Relaxed structures from a DFT study of these cases:
- tetrakis(dimethylamido)hafnium adsorbed on a full inhibitor layer of aniline (bound by aniline → C6H6N* + ½ H2; 2.0 per nm²), less one molecule per cell, on bare W(110)
- the reaction Hf(NMe2)4 → C8H23HfN4* + H* (by C-H scission; Hf(NMe2)4 = tetrakis(dimethylamido)hafnium) at a full inhibitor layer of aniline (bound by aniline → C6H6N* + ½ H2; 2.0 per nm²), less one molecule per cell, on bare W(110)
- the reaction Hf(NMe2)4 → C8H23HfN4* + H* (by C-H scission; Hf(NMe2)4 = tetrakis(dimethylamido)hafnium) at a full inhibitor layer of aniline (bound by aniline → C6H6N* + ½ H2; 2.0 per nm²) on bare W(110)
- tetrakis(dimethylamido)hafnium adsorbed on a full inhibitor layer of aniline (bound by aniline → C6H6N* + ½ H2; 2.0 per nm²) on bare W(110)

They can include metastable forms and reference structures, such as a clean host or a free molecule. Learned potentials proposed many of the starting structures, and made any amorphous part.

A slab (C26H42HfN7W84), relaxed in r2SCAN+rVV10 with the first 42 atoms held:
160
Lattice="12.9382 0 0 -5.9863 11.47 0 0 0 27.5" pbc="T T F"
W 3.862 0.273 6
W 11.586 0.819 6
W 6.373 1.365 6
W 1.159 1.912 6
W 8.883 2.458 6
W 3.669 3.004 6
W -1.545 3.55 6
W 6.179 4.096 6
W 0.965 4.643 6
W 8.69 5.189 6
W 3.476 5.735 6
W -1.738 6.281 6
W 5.986 6.827 6
W 0.772 7.374 6
W 8.497 7.92 6
W 3.283 8.466 6
W -1.931 9.012 6
W 5.793 9.558 6
W 0.579 10.104 6
W -4.635 10.651 6
W 3.09 11.197 6
W 0 0 8.235
W 7.724 0.546 8.235
W 2.51 1.092 8.235
W 10.235 1.639 8.235
W 5.021 2.185 8.235
W -0.193 2.731 8.235
W 7.531 3.277 8.235
W 2.317 3.823 8.235
W 10.042 4.37 8.235
W 4.828 4.916 8.235
W -0.386 5.462 8.235
W 7.338 6.008 8.235
W 2.124 6.554 8.235
W -3.09 7.101 8.235
W 4.635 7.647 8.235
W -0.579 8.193 8.235
W 7.145 8.739 8.235
W 1.931 9.285 8.235
W -3.283 9.832 8.235
W 4.441 10.378 8.235
W -0.772 10.924 8.235
W 6.377 1.341 10.448
W 8.87 2.476 10.44
W -1.715 6.275 10.449
W 3.852 0.261 10.501
W 11.591 0.832 10.476
W 1.174 1.907 10.504
W 3.689 3.008 10.508
W -1.562 3.547 10.476
W 6.182 4.082 10.466
W 0.944 4.63 10.452
W 8.692 5.216 10.458
W 3.478 5.723 10.481
W 5.964 6.816 10.487
W 0.776 7.379 10.455
W 8.48 7.947 10.451
W 3.297 8.484 10.471
W -1.953 8.994 10.484
W 5.794 9.582 10.496
W 0.573 10.087 10.469
W -4.638 10.665 10.478
W 3.1 11.208 10.474
W 7.508 3.273 12.531
W 7.692 0.529 12.598
W -0.429 5.452 12.638
W 2.143 6.58 12.576
W -3.098 7.006 12.621
W 7.151 8.722 12.598
W 1.984 9.284 12.632
W -0.725 10.868 12.604
W 2.559 1.047 12.71
W 10.164 1.656 12.688
W 5.033 2.139 12.686
W -0.186 2.752 12.749
W 2.235 3.92 12.712
W 10.082 4.373 12.699
W 7.37 5.971 12.651
W 4.676 7.64 12.663
W -0.503 8.152 12.676
W 4.468 10.378 12.693
W 0.02 0.023 12.755
W 4.961 4.893 12.824
W -3.275 9.864 12.793
N 3.76 1.834 14.406
N 9.949 3.094 14.446
N -0.54 6.887 14.407
C 8.667 7.148 14.544
C 3.774 3.247 14.643
C 2.606 5.423 14.57
C 3.984 6.048 14.588
C -1.823 7.467 14.617
C -4.407 8.633 14.585
C 10.925 2.12 14.734
C 5.466 11.155 14.748
C 10.445 0.75 14.804
C 2.515 3.96 14.822
C -2.953 6.578 14.766
C 0.317 1.399 14.885
C -0.616 2.508 14.898
H 9.066 2.884 14.904
H 7.822 6.553 14.926
H 4.027 7.117 14.874
C -1.957 8.907 14.871
C 12.846 0.027 14.962
C 5.028 3.865 15.001
H 7.557 8.975 14.966
C -3.273 9.461 14.985
C 5.107 5.27 15.079
H 1.835 5.978 15.116
H 0.153 7.139 15.11
H 1.846 9.383 15.058
H 5.176 10.169 15.125
H 4.141 1.271 15.162
H 1.326 1.602 15.225
H -2.808 5.594 15.198
H 9.512 0.553 15.325
H 5.859 3.243 15.316
H -1.125 9.423 15.344
H -0.398 3.372 15.517
H 5.961 5.758 15.526
H -5.426 10.806 15.474
H 0.222 11.25 15.503
H 1.813 3.594 15.567
H -3.418 10.344 15.595
C 2.009 9.367 16.163
H 2.325 8.352 16.423
H 2.85 10.052 16.356
H 0.05 5.065 16.51
C 0.414 11.104 16.585
H 7.186 0.358 16.855
N 0.817 9.746 16.879
H -0.493 11.364 17.14
H -1.346 5.877 17.212
C -0.34 5.511 17.436
H 2.342 5.642 17.359
H -2.733 7.549 17.356
H -3.779 8.92 17.694
N 0.516 6.579 17.908
C -3.053 8.232 18.149
H -0.433 4.704 18.178
C 1.841 6.077 18.237
Hf 0.028 8.525 18.313
H 2.475 6.881 18.621
N -1.927 8.945 18.719
H -3.588 7.641 18.908
H 1.794 5.293 19.007
H 2.378 10.56 19.139
H -3.016 10.682 19.24
C -2.365 9.921 19.697
N 1.104 9.104 19.926
C 2.18 10.053 20.084
H -1.508 10.434 20.14
H 3.111 9.564 20.41
H -2.938 9.453 20.511
H 1.94 10.818 20.838
H -0.011 7.677 21
C 0.803 8.396 21.154
H 1.67 7.831 21.528
H 0.482 9.08 21.954

A slab (C26H42HfN7W84), relaxed in r2SCAN+rVV10 with the first 42 atoms held:
160
Lattice="12.9382 0 0 -5.9863 11.47 0 0 0 27.5" pbc="T T F"
W 3.862 0.273 6
W 11.586 0.819 6
W 6.373 1.365 6
W 1.159 1.912 6
W 8.883 2.458 6
W 3.669 3.004 6
W -1.545 3.55 6
W 6.179 4.096 6
W 0.965 4.643 6
W 8.69 5.189 6
W 3.476 5.735 6
W -1.738 6.281 6
W 5.986 6.827 6
W 0.772 7.374 6
W 8.497 7.92 6
W 3.283 8.466 6
W -1.931 9.012 6
W 5.793 9.558 6
W 0.579 10.104 6
W -4.635 10.651 6
W 3.09 11.197 6
W 0 0 8.235
W 7.724 0.546 8.235
W 2.51 1.092 8.235
W 10.235 1.639 8.235
W 5.021 2.185 8.235
W -0.193 2.731 8.235
W 7.531 3.277 8.235
W 2.317 3.823 8.235
W 10.042 4.37 8.235
W 4.828 4.916 8.235
W -0.386 5.462 8.235
W 7.338 6.008 8.235
W 2.124 6.554 8.235
W -3.09 7.101 8.235
W 4.635 7.647 8.235
W -0.579 8.193 8.235
W 7.145 8.739 8.235
W 1.931 9.285 8.235
W -3.283 9.832 8.235
W 4.441 10.378 8.235
W -0.772 10.924 8.235
W 6.376 1.341 10.448
W 8.87 2.476 10.44
W -1.714 6.275 10.45
W 3.852 0.261 10.5
W 11.591 0.832 10.476
W 1.174 1.906 10.503
W 3.689 3.008 10.507
W -1.562 3.547 10.476
W 6.182 4.082 10.467
W 0.943 4.629 10.452
W 8.692 5.216 10.457
W 3.477 5.723 10.481
W 5.964 6.816 10.487
W 0.776 7.378 10.455
W 8.48 7.947 10.45
W 3.297 8.484 10.471
W -1.952 8.994 10.485
W 5.794 9.581 10.496
W 0.573 10.087 10.469
W -4.638 10.664 10.478
W 3.1 11.208 10.473
W 7.508 3.272 12.531
W 7.692 0.528 12.599
W -0.429 5.45 12.638
W 2.141 6.583 12.578
W -3.099 7.005 12.619
W 7.151 8.721 12.597
W 1.983 9.285 12.628
W -0.725 10.868 12.605
W 2.559 1.046 12.709
W 10.164 1.655 12.687
W 5.033 2.139 12.686
W -0.186 2.751 12.749
W 2.234 3.92 12.71
W 10.081 4.372 12.7
W 7.369 5.97 12.65
W 4.675 7.64 12.664
W -0.501 8.151 12.682
W 4.465 10.377 12.695
W 0.02 0.02 12.755
W 4.96 4.893 12.824
W -3.275 9.863 12.792
N 3.759 1.835 14.406
N 9.95 3.09 14.444
N -0.54 6.878 14.407
C 8.668 7.144 14.541
C 3.773 3.248 14.642
C 2.604 5.422 14.566
C 3.982 6.048 14.587
C -1.822 7.459 14.616
C -4.404 8.629 14.585
C 10.928 2.118 14.731
C 5.468 11.151 14.749
C 10.447 0.747 14.801
C 2.513 3.959 14.82
C -2.953 6.571 14.763
C 0.319 1.396 14.885
C -0.613 2.506 14.898
H 9.068 2.878 14.904
H 7.821 6.549 14.921
H 4.023 7.118 14.873
C -1.952 8.9 14.865
C 12.847 0.025 14.962
C 5.026 3.866 15.003
H 7.56 8.972 14.964
C -3.268 9.456 14.983
C 5.105 5.271 15.08
H 1.833 5.979 15.109
H 0.151 7.128 15.113
H 5.176 10.167 15.129
H 4.141 1.272 15.162
H 1.328 1.598 15.224
H -2.81 5.588 15.198
H 1.846 9.583 15.166
H 9.514 0.553 15.322
H 5.857 3.244 15.319
H -1.12 9.411 15.344
H -0.396 3.369 15.519
H 5.958 5.76 15.527
H -5.424 10.803 15.474
H 0.093 11.288 15.547
H 1.812 3.595 15.566
H -3.413 10.337 15.597
C 1.961 9.525 16.27
H 0.01 5.079 16.503
H 2.305 8.512 16.505
H 2.767 10.229 16.534
C 0.25 11.159 16.637
H 6.965 0.463 16.93
N 0.725 9.832 16.953
H -0.691 11.364 17.157
H 2.36 5.654 17.272
H -1.345 5.88 17.296
H -2.62 7.714 17.255
C -0.325 5.52 17.453
H -3.722 8.955 17.837
N 0.55 6.592 17.879
H -0.365 4.708 18.195
C 1.887 6.096 18.161
C -2.979 8.211 18.162
Hf 0.053 8.521 18.371
H 2.535 6.904 18.516
H -3.507 7.46 18.769
H 1.87 5.318 18.94
N -1.89 8.827 18.895
H 2.263 10.678 19.254
H -3.059 10.354 19.777
N 1.185 9.037 19.964
C -2.373 9.541 20.059
C 2.188 10.058 20.149
H 3.18 9.625 20.35
H -1.541 9.979 20.613
H -2.926 8.877 20.741
H 0.293 7.399 20.941
H 1.946 10.715 20.998
C 1.049 8.174 21.121
H 1.991 7.661 21.366
H 0.734 8.734 22.014

A slab (C26H42HfN7W84), relaxed in r2SCAN+rVV10 with the first 42 atoms held:
160
Lattice="12.9382 0 0 -5.9863 11.47 0 0 0 27.5" pbc="T T F"
W 3.862 0.273 6
W 11.586 0.819 6
W 6.373 1.365 6
W 1.159 1.912 6
W 8.883 2.458 6
W 3.669 3.004 6
W -1.545 3.55 6
W 6.179 4.096 6
W 0.965 4.643 6
W 8.69 5.189 6
W 3.476 5.735 6
W -1.738 6.281 6
W 5.986 6.827 6
W 0.772 7.374 6
W 8.497 7.92 6
W 3.283 8.466 6
W -1.931 9.012 6
W 5.793 9.558 6
W 0.579 10.104 6
W -4.635 10.651 6
W 3.09 11.197 6
W 0 0 8.235
W 7.724 0.546 8.235
W 2.51 1.092 8.235
W 10.235 1.639 8.235
W 5.021 2.185 8.235
W -0.193 2.731 8.235
W 7.531 3.277 8.235
W 2.317 3.823 8.235
W 10.042 4.37 8.235
W 4.828 4.916 8.235
W -0.386 5.462 8.235
W 7.338 6.008 8.235
W 2.124 6.554 8.235
W -3.09 7.101 8.235
W 4.635 7.647 8.235
W -0.579 8.193 8.235
W 7.145 8.739 8.235
W 1.931 9.285 8.235
W -3.283 9.832 8.235
W 4.441 10.378 8.235
W -0.772 10.924 8.235
W 6.366 1.345 10.437
W 8.869 2.472 10.439
W -1.712 6.274 10.45
W 3.849 0.259 10.492
W 11.588 0.824 10.486
W 1.174 1.906 10.497
W 3.688 3.007 10.501
W -1.565 3.548 10.473
W 6.183 4.083 10.455
W 0.943 4.629 10.452
W 8.695 5.219 10.454
W 3.478 5.728 10.478
W 5.963 6.82 10.487
W 0.784 7.385 10.457
W 8.487 7.951 10.456
W 3.297 8.499 10.484
W -1.956 8.99 10.481
W 5.796 9.58 10.511
W 0.568 10.085 10.463
W -4.641 10.66 10.484
W 3.094 11.199 10.489
W 7.514 3.276 12.528
W 7.663 0.554 12.579
W -0.42 5.452 12.633
W 7.395 5.951 12.631
W 2.17 6.564 12.573
W -3.1 7.004 12.626
W 4.711 7.608 12.645
W 7.143 8.737 12.626
W -0.747 10.866 12.572
W 0.025 0.018 12.741
W 2.561 1.043 12.71
W 10.171 1.665 12.686
W 5.017 2.16 12.67
W -0.186 2.761 12.745
W 2.257 3.914 12.697
W 10.092 4.374 12.703
W -0.501 8.167 12.667
W 2.002 9.278 12.721
W 4.989 4.891 12.826
W -3.298 9.857 12.808
W 4.375 10.485 12.811
H 5.833 8.287 13.954
N 3.787 1.792 14.411
N 10.028 3.077 14.433
N -0.515 6.863 14.392
C 11.065 2.136 14.646
C 2.636 5.377 14.575
C 4.006 6.001 14.608
C 8.698 7.176 14.582
C -1.788 7.46 14.61
C -4.363 8.663 14.649
H 2.019 8.708 14.583
C 3.811 3.2 14.655
H 7.693 0.671 14.83
C 10.588 0.741 14.781
C 0.44 1.441 14.838
C 2.555 3.914 14.81
C -2.929 6.591 14.781
C 2.81 9.576 14.806
C 5.614 11.163 14.847
C -0.496 2.552 14.896
H 4.04 7.053 14.908
C -1.893 8.901 14.854
C 0.043 0.073 14.965
H 9.187 2.858 14.962
C 5.072 3.817 14.981
H 7.852 6.584 14.963
C -3.199 9.472 15.004
H 1.459 1.641 15.144
C 5.149 5.227 15.065
H 1.863 5.919 15.133
H 0.192 7.122 15.075
H 7.654 9.022 15.113
H 4.185 1.223 15.154
H -2.787 5.609 15.219
H 3.654 8.974 15.174
H 0.431 10.977 15.237
H 5.91 3.198 15.282
H -1.055 9.408 15.324
H 5.353 10.229 15.339
H 9.701 0.595 15.383
H -5.244 10.862 15.423
H 1.837 3.546 15.536
H 5.999 5.715 15.521
H -0.304 3.395 15.554
H -3.313 10.343 15.638
C 1.379 11.393 15.608
N 2.376 10.403 15.872
H 6.036 8.107 16.436
H 7.168 0.513 16.511
H 4.51 7.396 16.985
H 0.06 7.507 17.263
C 5.373 7.987 17.31
H 0.138 9.256 17.54
H 6.816 10.233 17.582
H 9.998 0.869 17.752
Hf 2.989 9.766 17.755
N 4.959 9.26 17.864
C 0.391 8.281 17.974
H 1.948 6.086 18.078
H 5.914 7.381 18.052
H 8.637 1.885 18.24
N 1.811 8.193 18.254
C 6.085 10.012 18.374
C 9.298 1.071 18.575
C 2.175 6.897 18.788
H 5.758 10.963 18.799
H -0.213 8.159 18.884
N 2.562 11.348 18.927
H 3.242 6.859 19.015
H 6.613 9.456 19.162
H 9.892 1.449 19.42
H 6.861 0.889 19.696
H 1.629 6.68 19.717
C 7.587 0.112 19.978
H 1.05 10.666 20.198
H 8.074 0.445 20.905

A slab (C26H42HfN7W84), relaxed in r2SCAN+rVV10 with the first 42 atoms held:
160
Lattice="12.9382 0 0 -5.9863 11.47 0 0 0 27.5" pbc="T T F"
W 3.862 0.273 6
W 11.586 0.819 6
W 6.373 1.365 6
W 1.159 1.912 6
W 8.883 2.458 6
W 3.669 3.004 6
W -1.545 3.55 6
W 6.179 4.096 6
W 0.965 4.643 6
W 8.69 5.189 6
W 3.476 5.735 6
W -1.738 6.281 6
W 5.986 6.827 6
W 0.772 7.374 6
W 8.497 7.92 6
W 3.283 8.466 6
W -1.931 9.012 6
W 5.793 9.558 6
W 0.579 10.104 6
W -4.635 10.651 6
W 3.09 11.197 6
W 0 0 8.235
W 7.724 0.546 8.235
W 2.51 1.092 8.235
W 10.235 1.639 8.235
W 5.021 2.185 8.235
W -0.193 2.731 8.235
W 7.531 3.277 8.235
W 2.317 3.823 8.235
W 10.042 4.37 8.235
W 4.828 4.916 8.235
W -0.386 5.462 8.235
W 7.338 6.008 8.235
W 2.124 6.554 8.235
W -3.09 7.101 8.235
W 4.635 7.647 8.235
W -0.579 8.193 8.235
W 7.145 8.739 8.235
W 1.931 9.285 8.235
W -3.283 9.832 8.235
W 4.441 10.378 8.235
W -0.772 10.924 8.235
W 6.366 1.346 10.437
W 8.868 2.472 10.439
W -1.712 6.274 10.449
W 3.849 0.258 10.493
W 11.587 0.823 10.487
W 1.175 1.906 10.496
W 3.688 3.007 10.501
W -1.565 3.548 10.471
W 6.183 4.083 10.456
W 0.944 4.629 10.452
W 8.695 5.219 10.453
W 3.478 5.727 10.478
W 5.963 6.82 10.487
W 0.784 7.385 10.457
W 8.486 7.951 10.455
W 3.298 8.5 10.486
W -1.956 8.99 10.481
W 5.796 9.581 10.512
W 0.568 10.085 10.463
W -4.64 10.66 10.483
W 3.095 11.199 10.491
W 7.514 3.277 12.528
W 7.661 0.555 12.58
W -0.419 5.451 12.631
W 7.395 5.952 12.632
W 2.171 6.562 12.575
W -3.099 7.004 12.625
W 4.71 7.605 12.642
W 7.142 8.738 12.624
W -0.746 10.866 12.573
W 0.027 0.018 12.737
W 2.561 1.043 12.71
W 10.17 1.665 12.683
W 5.017 2.16 12.672
W -0.186 2.762 12.741
W 2.259 3.913 12.696
W 10.092 4.374 12.703
W -0.499 8.164 12.671
W 2.001 9.274 12.713
W 4.99 4.892 12.828
W -3.296 9.856 12.806
W 4.362 10.492 12.834
H 5.832 8.288 13.95
N 3.787 1.788 14.412
N 10.039 3.074 14.429
N -0.518 6.857 14.39
C 11.084 2.138 14.63
C 2.639 5.374 14.576
C 4.007 6 14.616
C 8.696 7.173 14.578
C -1.79 7.457 14.607
C -4.365 8.66 14.647
H 2.087 8.737 14.592
C 3.812 3.196 14.656
H 7.733 0.666 14.839
C 10.61 0.74 14.768
C 0.458 1.448 14.832
C 2.557 3.911 14.809
C -2.931 6.588 14.778
C -1.893 8.9 14.848
C 2.891 9.587 14.794
C 5.639 11.164 14.849
C -0.481 2.556 14.892
H 4.04 7.047 14.932
C 0.064 0.08 14.962
H 9.205 2.852 14.968
C 5.073 3.812 14.98
H 7.849 6.581 14.956
C -3.201 9.469 15.001
H 1.477 1.65 15.136
C 5.15 5.222 15.066
H 1.863 5.914 15.13
H 0.187 7.111 15.077
H 7.652 9.019 15.111
H 4.188 1.219 15.152
H -2.79 5.607 15.216
H 3.723 8.972 15.163
H 5.912 3.193 15.281
H -1.06 9.411 15.32
H 5.383 10.234 15.349
H 0.501 10.948 15.272
H 9.729 0.604 15.382
H -5.217 10.871 15.412
H 1.838 3.545 15.535
H 6 5.708 15.524
H -0.295 3.399 15.551
H -3.313 10.338 15.639
C 1.445 11.386 15.625
N 2.461 10.41 15.876
H 7.237 0.504 16.53
H 6.101 7.976 16.459
H 0.457 8.604 16.93
H 4.564 7.372 17.102
H 0.812 6.897 17.278
C 5.459 7.949 17.357
H 7.033 10.091 17.472
H 10.212 0.936 17.637
C 0.748 7.905 17.72
Hf 3.157 9.877 17.75
N 5.11 9.279 17.814
H 6.003 7.384 18.129
H 8.937 2.008 18.227
N 2.007 8.304 18.31
C 6.277 10.004 18.267
C 9.59 1.169 18.515
H -0.066 7.878 18.459
H 6.013 11.016 18.581
N 8.825 0.009 18.937
H 2.582 6.348 18.884
H 6.759 9.501 19.119
H 10.267 1.528 19.303
C 2.459 7.355 19.31
H 3.424 7.662 19.725
H 7.264 1.087 19.865
C 7.985 0.283 20.078
H 1.747 7.275 20.144
H 1.437 10.861 20.356
H 8.575 0.602 20.949

A slab (C20H36HfN6W84), relaxed in r2SCAN+rVV10 with the first 42 atoms held:
147
Lattice="12.9382 0 0 -5.9863 11.47 0 0 0 27.5" pbc="T T F"
W 3.862 0.273 6
W 11.586 0.819 6
W 6.373 1.365 6
W 1.159 1.912 6
W 8.883 2.458 6
W 3.669 3.004 6
W -1.545 3.55 6
W 6.179 4.096 6
W 0.965 4.643 6
W 8.69 5.189 6
W 3.476 5.735 6
W -1.738 6.281 6
W 5.986 6.827 6
W 0.772 7.374 6
W 8.497 7.92 6
W 3.283 8.466 6
W -1.931 9.012 6
W 5.793 9.558 6
W 0.579 10.104 6
W -4.635 10.651 6
W 3.09 11.197 6
W 0 0 8.235
W 7.724 0.546 8.235
W 2.51 1.092 8.235
W 10.235 1.639 8.235
W 5.021 2.185 8.235
W -0.193 2.731 8.235
W 7.531 3.277 8.235
W 2.317 3.823 8.235
W 10.042 4.37 8.235
W 4.828 4.916 8.235
W -0.386 5.462 8.235
W 7.338 6.008 8.235
W 2.124 6.554 8.235
W -3.09 7.101 8.235
W 4.635 7.647 8.235
W -0.579 8.193 8.235
W 7.145 8.739 8.235
W 1.931 9.285 8.235
W -3.283 9.832 8.235
W 4.441 10.378 8.235
W -0.772 10.924 8.235
W 8.865 2.48 10.435
W 0.939 4.632 10.439
W 0.779 7.386 10.419
W 3.864 0.278 10.501
W 11.594 0.828 10.476
W 6.363 1.321 10.462
W 1.17 1.908 10.51
W 3.686 3.009 10.511
W -1.574 3.542 10.474
W 6.183 4.079 10.458
W 8.705 5.226 10.482
W 3.472 5.724 10.474
W -1.747 6.278 10.456
W 5.966 6.815 10.485
W 8.497 7.922 10.472
W 3.296 8.474 10.477
W -1.939 9.014 10.492
W 5.804 9.574 10.498
W 0.576 10.091 10.468
W -4.625 10.666 10.465
W 3.1 11.201 10.471
W 7.497 3.27 12.535
W 7.706 0.546 12.569
W -0.448 5.444 12.583
W 7.354 6.002 12.597
W 2.053 6.601 12.578
W -0.564 8.116 12.58
W 7.171 8.707 12.598
W 1.953 9.292 12.628
W -3.255 9.862 12.614
W 2.569 1.057 12.722
W 10.166 1.654 12.677
W 5.061 2.131 12.653
W 2.217 3.942 12.717
W 10.079 4.401 12.689
W 4.674 7.643 12.657
W 4.474 10.376 12.694
W -0.19 2.747 12.751
W 4.933 4.878 12.801
W -5.943 11.461 12.755
W -3.088 7.139 12.902
W -0.696 10.775 12.875
N 3.749 1.946 14.339
N 9.969 3.095 14.409
C 2.655 5.52 14.525
C 4.044 6.114 14.526
C 3.775 3.361 14.58
C 10.952 2.122 14.693
H 1.445 9.102 14.736
C 5.467 11.148 14.73
C 10.453 0.751 14.777
C 2.515 4.073 14.818
H 4.098 7.198 14.786
C 0.327 1.378 14.927
C -0.589 2.501 14.9
H 9.102 2.907 14.907
C 12.838 0.017 14.975
C 5.037 3.942 14.99
C 5.152 5.337 15.047
H 1.892 6.146 14.999
N -3.369 7.284 15.049
H 1.953 10.844 14.953
H 4.078 1.392 15.119
H 8.233 8.923 15.092
H 5.169 10.163 15.103
N -0.148 10.49 15.093
H 7.457 7.338 15.249
H 1.337 1.579 15.269
H 5.846 3.297 15.315
C 1.244 10.064 15.27
H 9.551 0.583 15.359
H -0.294 5.632 15.444
Hf -1.536 8.675 15.36
H -5.432 10.755 15.414
H -0.374 3.359 15.531
H -2.396 5.456 15.506
H 6.031 5.817 15.456
C 8.341 7.928 15.536
H 1.847 3.734 15.608
H 6.242 1.005 15.731
H 8.796 5.429 15.702
C 9.696 6.047 15.839
H -3.367 11.158 15.859
C 5.684 0.114 16.059
H 4.64 0.365 16.215
H 1.474 9.834 16.319
C -0.102 6.027 16.45
N -0.356 7.45 16.508
H 8.354 8.027 16.629
H 0.941 5.8 16.708
H -3.136 6.277 16.909
C -3.35 10.755 16.879
N -2.532 9.57 16.951
H 0.076 11.289 17.046
H -0.733 5.47 17.161
H -4.39 10.543 17.173
H 2.991 0.078 17.56
H 1.384 7.917 17.619
C 0.289 8.002 17.689
H 0.034 9.055 17.828
H -2.166 8.018 18.328
C -2.664 8.984 18.27
H -3.723 8.83 18.532
H -0.017 7.469 18.602
H -2.241 9.638 19.051

A slab (C20H36HfN6W84), relaxed in r2SCAN+rVV10 with the first 42 atoms held:
147
Lattice="12.9382 0 0 -5.9863 11.47 0 0 0 27.5" pbc="T T F"
W 3.862 0.273 6
W 11.586 0.819 6
W 6.373 1.365 6
W 1.159 1.912 6
W 8.883 2.458 6
W 3.669 3.004 6
W -1.545 3.55 6
W 6.179 4.096 6
W 0.965 4.643 6
W 8.69 5.189 6
W 3.476 5.735 6
W -1.738 6.281 6
W 5.986 6.827 6
W 0.772 7.374 6
W 8.497 7.92 6
W 3.283 8.466 6
W -1.931 9.012 6
W 5.793 9.558 6
W 0.579 10.104 6
W -4.635 10.651 6
W 3.09 11.197 6
W 0 0 8.235
W 7.724 0.546 8.235
W 2.51 1.092 8.235
W 10.235 1.639 8.235
W 5.021 2.185 8.235
W -0.193 2.731 8.235
W 7.531 3.277 8.235
W 2.317 3.823 8.235
W 10.042 4.37 8.235
W 4.828 4.916 8.235
W -0.386 5.462 8.235
W 7.338 6.008 8.235
W 2.124 6.554 8.235
W -3.09 7.101 8.235
W 4.635 7.647 8.235
W -0.579 8.193 8.235
W 7.145 8.739 8.235
W 1.931 9.285 8.235
W -3.283 9.832 8.235
W 4.441 10.378 8.235
W -0.772 10.924 8.235
W 8.861 2.48 10.442
W 0.938 4.628 10.442
W 0.781 7.383 10.421
W 3.869 0.275 10.497
W 11.593 0.829 10.471
W 6.362 1.327 10.464
W 1.169 1.905 10.507
W 3.685 3.008 10.51
W -1.577 3.54 10.477
W 6.184 4.08 10.459
W 8.704 5.227 10.487
W 3.472 5.724 10.476
W -1.75 6.275 10.457
W 5.966 6.814 10.486
W 8.493 7.919 10.47
W 3.294 8.467 10.473
W -1.941 9.009 10.487
W 5.802 9.573 10.491
W 0.586 10.092 10.477
W -4.624 10.665 10.465
W 3.097 11.197 10.476
W 7.487 3.271 12.537
W 7.706 0.557 12.592
W -0.448 5.432 12.584
W 7.345 6.017 12.605
W 2.041 6.584 12.584
W -0.577 8.106 12.572
W 7.165 8.714 12.592
W -3.272 9.843 12.6
W 2.566 1.05 12.713
W 10.172 1.64 12.685
W 5.035 2.152 12.658
W 2.228 3.93 12.712
W 10.077 4.395 12.7
W 4.663 7.628 12.675
W 1.914 9.259 12.673
W 4.481 10.398 12.688
W -0.194 2.739 12.757
W 4.939 4.905 12.81
W -0.742 10.821 12.836
W -5.946 11.456 12.755
W -3.087 7.129 12.917
H 3.692 9.049 13.75
N 3.747 1.893 14.361
N 9.982 3.076 14.409
C 1.067 10.62 14.356
C 2.659 5.476 14.526
C 3.772 3.304 14.607
C 4.039 6.084 14.57
H 7.649 0.04 14.701
C 10.985 2.113 14.68
H 1.647 9.707 14.712
C 10.495 0.732 14.789
C 2.518 4.027 14.815
C 5.517 11.141 14.791
C 0.365 1.393 14.902
C -0.562 2.511 14.904
H 9.127 2.886 14.925
H 4.09 7.147 14.872
C 12.885 0.03 14.979
C 5.037 3.899 14.987
H 1.883 6.093 14.987
N -0.245 10.674 14.977
H 4.076 1.323 15.129
C 5.15 5.295 15.062
N -3.269 7.302 15.074
H 1.377 1.597 15.233
H 8.285 8.901 15.15
H 5.243 10.179 15.215
H 5.858 3.264 15.298
Hf -1.447 8.734 15.296
H 9.597 0.569 15.38
H 7.57 7.299 15.382
H -5.37 10.78 15.413
H -2.243 5.496 15.499
H 6.032 5.769 15.472
H 6.123 1.181 15.64
H -0.358 3.354 15.558
H 1.83 3.688 15.586
H -0.194 5.647 15.608
C 8.447 7.922 15.611
H 8.962 5.444 15.79
H -3.368 11.116 15.79
C -3.081 6.078 15.87
C 5.769 0.22 16.037
N -0.156 7.597 16.399
H 4.794 0.342 16.498
C 0.044 6.171 16.541
H 8.519 8.045 16.698
H 1.087 5.942 16.795
C -3.294 10.757 16.824
H 0.474 11.384 16.831
H -2.924 6.325 16.93
N -2.384 9.645 16.912
H 1.77 8.203 17.039
H -4.306 10.485 17.164
H -0.581 5.742 17.34
C 0.71 8.328 17.308
H 0.483 9.397 17.294
H 3.005 0.137 17.458
H 0.593 7.99 18.348
C -2.336 9.158 18.275
H -1.716 8.265 18.35
H -3.343 8.902 18.645
H -1.933 9.918 18.964
